Relaxed structures: I41/amd Sn(100) on Fm-3m InTe(100)

6 cells of Sn(100) on 6 of InTe(100), with [001] along [01-3]; the film is strained by +4.6% and −1.3% in the plane and −2.0% along its normal. The learned potential PET-MAD placed the film on the substrate, for up to three pairs of terminations. DFT then relaxed up to 6 Å on each side of the interface, with the rest of the substrate held and the rest of the film rigid, and the same atoms of each slab alone.

The interface (In24Sn48Te24), relaxed in r2SCAN+rVV10:
96
Lattice="4.3823 8.7645 0 -8.7645 8.7645 0 0 0 34.56" pbc="T T F"
Te -0.003 4.377 6.903
Te -4.385 8.76 6.903
Te -0.003 8.76 6.903
Te 4.38 8.76 6.903
Te -4.385 13.142 6.903
Te -0.003 13.142 6.903
In -2.194 6.565 7.188
In 2.188 6.565 7.188
In -6.577 10.947 7.188
In -2.194 10.947 7.188
In 2.188 10.947 7.188
In -2.194 15.329 7.188
In 0.001 4.377 10.016
In -4.381 8.759 10.016
In 0.001 8.759 10.016
In -4.381 13.142 10.016
In 0.001 13.142 10.016
In -4.381 17.524 10.016
Te -2.191 6.57 10.2
Te 2.191 6.57 10.2
Te -6.574 10.952 10.2
Te -2.191 10.952 10.2
Te 2.191 10.952 10.2
Te -2.191 15.335 10.2
Te -0.042 8.818 13.213
Te -4.325 4.351 13.255
Te -0.008 4.37 13.268
In -2.179 6.581 13.272
In 2.141 6.62 13.298
Te -4.363 8.781 13.274
In -6.586 10.937 13.287
In 2.228 10.9 13.259
In -2.223 11.031 13.277
Te -4.437 13.191 13.268
In -2.158 15.3 13.316
Te -4.367 17.479 13.265
Te 2.264 10.815 16.171
Te -2.264 11.131 16.225
In -4.271 4.287 16.307
In -0.018 4.35 16.336
Te -6.422 6.454 16.308
Te -2.155 6.618 16.278
Te 1.999 6.65 16.29
In -4.365 8.787 16.316
In -0.08 8.877 16.28
Te -6.596 10.902 16.257
In -4.481 13.226 16.333
In -4.323 17.413 16.393
Sn -0.505 3.511 19.218
Sn -3.465 4.207 19.241
Sn -0.346 9.855 19.166
Sn -1.88 7.032 19.339
Sn -4.181 9.035 19.35
Sn -5.134 13.524 19.332
Sn 1.064 6.367 19.371
Sn -6.696 10.703 19.419
Sn -3.926 16.439 19.388
Sn -5.682 6.266 19.468
Sn -2.592 11.831 19.476
Sn 2.484 9.442 19.639
Sn 0.115 4.524 21.983
Sn 1.543 7.446 22.142
Sn -7.395 9.261 22.061
Sn -0.734 9.355 22.08
Sn -3.536 10.329 22.133
Sn 0.665 12.25 22.145
Sn -5.849 12.251 22.116
Sn -2.073 13.348 22.129
Sn -2.235 6.357 22.238
Sn -4.967 7.528 22.182
Sn -4.467 15.129 22.194
Sn -1.307 1.739 22.317
Sn -0.41 3.464 25.04
Sn -3.179 4.552 25.044
Sn -5.523 6.386 25.04
Sn 1.05 6.386 25.04
Sn -1.718 7.474 25.044
Sn -4.062 9.307 25.04
Sn 2.511 9.307 25.04
Sn -6.831 10.395 25.044
Sn -0.257 10.395 25.044
Sn -2.602 12.229 25.04
Sn -5.37 13.317 25.044
Sn -3.909 16.238 25.044
Sn -1.189 1.904 27.707
Sn 0.272 4.826 27.707
Sn -2.39 6.108 27.71
Sn -4.841 7.747 27.707
Sn 1.733 7.747 27.707
Sn -7.503 9.03 27.71
Sn -0.929 9.03 27.71
Sn -3.38 10.669 27.707
Sn -6.042 11.951 27.71
Sn 0.531 11.951 27.71
Sn -1.919 13.59 27.707
Sn -4.581 14.873 27.71

The strained slab of I41/amd Sn(100) alone (Sn48), relaxed in r2SCAN+rVV10:
48
Lattice="4.3823 8.7645 0 -8.7645 8.7645 0 0 0 21.6" pbc="T T F"
Sn -0.553 3.221 6.678
Sn -3.052 4.781 6.684
Sn -5.666 6.142 6.678
Sn 0.907 6.142 6.678
Sn -1.591 7.702 6.684
Sn -4.205 9.064 6.678
Sn 2.368 9.064 6.678
Sn -6.704 10.624 6.684
Sn -0.13 10.624 6.684
Sn -2.745 11.985 6.678
Sn -5.243 13.546 6.684
Sn -3.782 16.467 6.684
Sn -1.326 1.685 9.344
Sn 0.135 4.606 9.344
Sn -2.288 6.309 9.346
Sn -4.978 7.528 9.344
Sn 1.596 7.528 9.344
Sn -7.401 9.23 9.346
Sn -0.828 9.23 9.346
Sn -3.517 10.449 9.344
Sn -5.94 12.152 9.346
Sn 0.633 12.152 9.346
Sn -2.056 13.371 9.344
Sn -4.479 15.073 9.346
Sn -0.426 3.452 12.251
Sn -3.195 4.54 12.255
Sn -5.539 6.374 12.251
Sn 1.034 6.374 12.251
Sn -1.734 7.462 12.255
Sn -4.078 9.295 12.251
Sn 2.495 9.295 12.251
Sn -6.847 10.383 12.255
Sn -0.273 10.383 12.255
Sn -2.618 12.217 12.251
Sn -5.386 13.305 12.255
Sn -3.925 16.227 12.255
Sn -1.205 1.892 14.918
Sn 0.256 4.814 14.918
Sn -2.406 6.096 14.922
Sn -4.857 7.735 14.918
Sn 1.717 7.735 14.918
Sn -7.519 9.018 14.922
Sn -0.946 9.018 14.922
Sn -3.396 10.657 14.918
Sn -6.058 11.94 14.922
Sn 0.515 11.94 14.922
Sn -1.935 13.578 14.918
Sn -4.597 14.861 14.922
